Relaxed structures: Pnma TiSi(001) on Cmcm YSi(010)

4 cells of TiSi(001) on 6 of YSi(010), with [1-10] along [001]; the film is strained by +4.0% and +0.4% in the plane and −0.9% along its normal. The learned potential PET-MAD placed the film on the substrate, for up to three pairs of terminations. DFT then relaxed up to 6 Å on each side of the interface, with the rest of the substrate held and the rest of the film rigid, and the same atoms of each slab alone.

The interface (76 Si, 40 Ti and 36 Y atoms), relaxed in r2SCAN+rVV10:
152
Lattice="7.6737 0 0 0 12.8287 0 0 0 40.32" pbc="T T F"
Y 2.869 0.006 6.929
Y 6.706 0.006 6.929
Y 2.869 4.282 6.929
Y 6.706 4.282 6.929
Y 2.869 8.559 6.929
Y 6.706 8.559 6.929
Si 0.952 2.142 7.531
Si 4.788 2.142 7.531
Si 0.952 6.419 7.531
Si 4.788 6.419 7.531
Si 0.952 10.695 7.531
Si 4.788 10.695 7.531
Si 2.872 2.14 9.108
Si 6.709 2.14 9.108
Si 2.872 6.416 9.108
Si 6.709 6.416 9.108
Si 2.872 10.692 9.108
Si 6.709 10.692 9.108
Y 0.956 0 9.816
Y 4.793 0 9.816
Y 0.956 4.276 9.816
Y 4.793 4.276 9.816
Y 0.956 8.552 9.816
Y 4.793 8.552 9.816
Y 2.878 2.138 12.11
Y 6.715 2.138 12.11
Y 2.878 6.414 12.11
Y 6.715 6.414 12.11
Y 2.878 10.691 12.11
Y 6.715 10.691 12.11
Si 0.959 0 12.79
Si 4.796 0 12.79
Si 0.959 4.276 12.79
Si 4.796 4.276 12.79
Si 0.959 8.552 12.79
Si 4.796 8.552 12.79
Si 2.878 0 14.385
Si 6.715 0 14.385
Si 2.878 4.276 14.385
Si 6.715 4.276 14.385
Si 2.878 8.552 14.385
Si 6.715 8.552 14.385
Y 0.959 2.138 15.066
Y 4.796 2.138 15.066
Y 0.959 6.414 15.066
Y 4.796 6.414 15.066
Y 0.959 10.691 15.066
Y 4.796 10.691 15.066
Y 6.717 -0.001 17.342
Y 2.853 12.827 17.344
Y 2.84 4.282 17.353
Y 6.724 4.271 17.367
Y 6.689 8.548 17.396
Y 2.876 8.558 17.398
Si 0.925 2.126 18.037
Si 4.812 2.129 17.969
Si 4.758 10.698 18.043
Si 0.932 6.403 18.094
Si 4.782 6.434 18.136
Si 0.953 10.719 18.055
Si 2.863 2.07 19.489
Si 6.676 10.723 19.532
Si 6.639 2.165 19.666
Si 6.781 6.293 19.74
Si 2.809 6.453 19.669
Si 2.936 10.753 19.749
Y 4.845 0.021 20.235
Y 4.697 4.25 20.189
Y 0.816 8.686 20.273
Y 0.917 0.041 20.411
Y 1.044 4.031 20.495
Y 4.754 8.605 20.624
Si 3.069 1.44 22.214
Ti 5.689 2.194 22.457
Si 1.069 10.898 22.541
Ti 7.302 5.501 22.618
Si 6.84 7.898 22.607
Ti 3.465 11.645 22.571
Si 4.971 4.577 22.825
Ti 1.719 8.461 22.841
Si 5.949 12.593 23.317
Si 0.271 3.006 23.377
Si 2.161 6.063 23.417
Si 4.082 9.331 23.498
Ti 0.96 0.436 23.649
Ti 2.835 3.592 23.703
Ti 4.698 6.861 23.747
Ti 6.625 10.113 23.677
Ti 3.887 0.922 24.872
Si 6.481 1.585 24.905
Ti 5.903 4.069 25.042
Si 0.732 4.822 24.996
Ti 0.097 7.318 24.984
Ti 2.021 10.504 24.959
Si 4.544 11.269 24.965
Si 2.666 7.983 25.1
Si 1.682 0.003 26.036
Ti 1.036 2.496 26.051
Si 3.606 3.196 26.06
Ti 2.952 5.674 26.114
Si 5.51 6.425 26.074
Ti 4.893 8.951 26.099
Si 7.432 9.644 26.052
Ti 6.788 12.139 26.06
Ti 5.694 2.034 27.379
Ti 7.597 5.255 27.416
Ti 1.829 8.471 27.438
Ti 3.761 11.667 27.399
Si 3.125 1.333 27.475
Si 5.043 4.54 27.475
Si 6.962 7.747 27.475
Si 1.206 10.954 27.475
Si 0.247 2.936 28.518
Si 2.165 6.143 28.518
Si 4.083 9.35 28.518
Si 6.002 12.558 28.518
Ti 0.886 0.448 28.585
Ti 2.804 3.655 28.585
Ti 4.722 6.862 28.585
Ti 6.641 10.069 28.585
Ti 3.918 0.898 29.883
Si 6.469 1.613 29.925
Ti 5.836 4.105 29.883
Si 0.714 4.821 29.925
Ti 0.081 7.313 29.883
Si 2.632 8.028 29.925
Ti 1.999 10.52 29.883
Si 4.551 11.235 29.925
Si 1.689 0.001 30.983
Ti 1.052 2.49 31.012
Si 3.607 3.209 30.983
Ti 2.97 5.697 31.012
Si 5.526 6.416 30.983
Ti 4.888 8.904 31.012
Si 7.444 9.623 30.983
Ti 6.807 12.111 31.012
Ti 5.727 2.038 32.319
Ti 7.645 5.246 32.319
Ti 1.89 8.453 32.319
Ti 3.809 11.66 32.319
Si 3.138 1.334 32.51
Si 5.056 4.542 32.51
Si 6.975 7.749 32.51
Si 1.219 10.956 32.51
Ti 0.701 0.546 33.333
Ti 2.619 3.753 33.333
Ti 4.538 6.96 33.333
Ti 6.456 10.167 33.333
Si 0.199 2.98 33.428
Si 2.117 6.188 33.428
Si 4.036 9.395 33.428
Si 5.954 12.602 33.428

The strained slab of Pnma TiSi(001) alone (40 Si and 40 Ti atoms), relaxed in r2SCAN+rVV10:
80
Lattice="7.6737 0 0 0 12.8287 0 0 0 24" pbc="T T F"
Si 3.051 1.387 6.548
Si 4.97 4.594 6.548
Si 6.888 7.801 6.548
Si 1.133 11.009 6.548
Ti 5.455 2.159 6.638
Ti 7.374 5.366 6.638
Ti 1.619 8.573 6.638
Ti 3.537 11.781 6.638
Si 0.183 2.963 7.458
Si 2.101 6.17 7.458
Si 4.02 9.377 7.458
Si 5.938 12.584 7.458
Ti 0.906 0.444 7.677
Ti 2.824 3.651 7.677
Ti 4.743 6.859 7.677
Ti 6.661 10.066 7.677
Ti 3.909 0.896 8.983
Si 6.462 1.609 9.001
Ti 5.828 4.104 8.983
Si 0.707 4.816 9.001
Ti 0.072 7.311 8.983
Si 2.625 8.023 9.001
Ti 1.991 10.518 8.984
Si 4.544 11.23 9.001
Si 1.651 0.015 10.064
Ti 1.018 2.509 10.081
Si 3.57 3.222 10.064
Ti 2.936 5.716 10.081
Si 5.488 6.43 10.064
Ti 4.855 8.924 10.081
Si 7.407 9.637 10.064
Ti 6.773 12.131 10.081
Ti 5.653 2.058 11.414
Ti 7.571 5.265 11.414
Ti 1.816 8.472 11.414
Ti 3.735 11.679 11.414
Si 3.099 1.343 11.479
Si 5.017 4.55 11.479
Si 6.936 7.757 11.479
Si 1.18 10.964 11.479
Si 0.221 2.946 12.522
Si 2.139 6.154 12.522
Si 4.057 9.361 12.522
Si 5.976 12.568 12.522
Ti 0.86 0.458 12.59
Ti 2.778 3.665 12.59
Ti 4.697 6.872 12.59
Ti 6.615 10.08 12.59
Ti 3.892 0.909 13.888
Si 6.443 1.624 13.929
Ti 5.81 4.116 13.888
Si 0.688 4.831 13.929
Ti 0.055 7.323 13.888
Si 2.606 8.038 13.929
Ti 1.973 10.53 13.888
Si 4.525 11.245 13.929
Si 1.663 0.012 14.988
Ti 1.026 2.5 15.017
Si 3.581 3.219 14.988
Ti 2.944 5.707 15.017
Si 5.5 6.426 14.988
Ti 4.862 8.914 15.017
Si 7.418 9.633 14.988
Ti 6.781 12.121 15.017
Ti 5.701 2.049 16.323
Ti 7.619 5.256 16.323
Ti 1.864 8.463 16.323
Ti 3.783 11.67 16.323
Si 3.112 1.345 16.514
Si 5.03 4.552 16.514
Si 6.949 7.759 16.514
Si 1.193 10.966 16.514
Ti 0.675 0.556 17.337
Ti 2.593 3.763 17.337
Ti 4.512 6.97 17.337
Ti 6.43 10.177 17.337
Si 0.173 2.991 17.433
Si 2.091 6.198 17.433
Si 4.01 9.405 17.433
Si 5.928 12.612 17.433
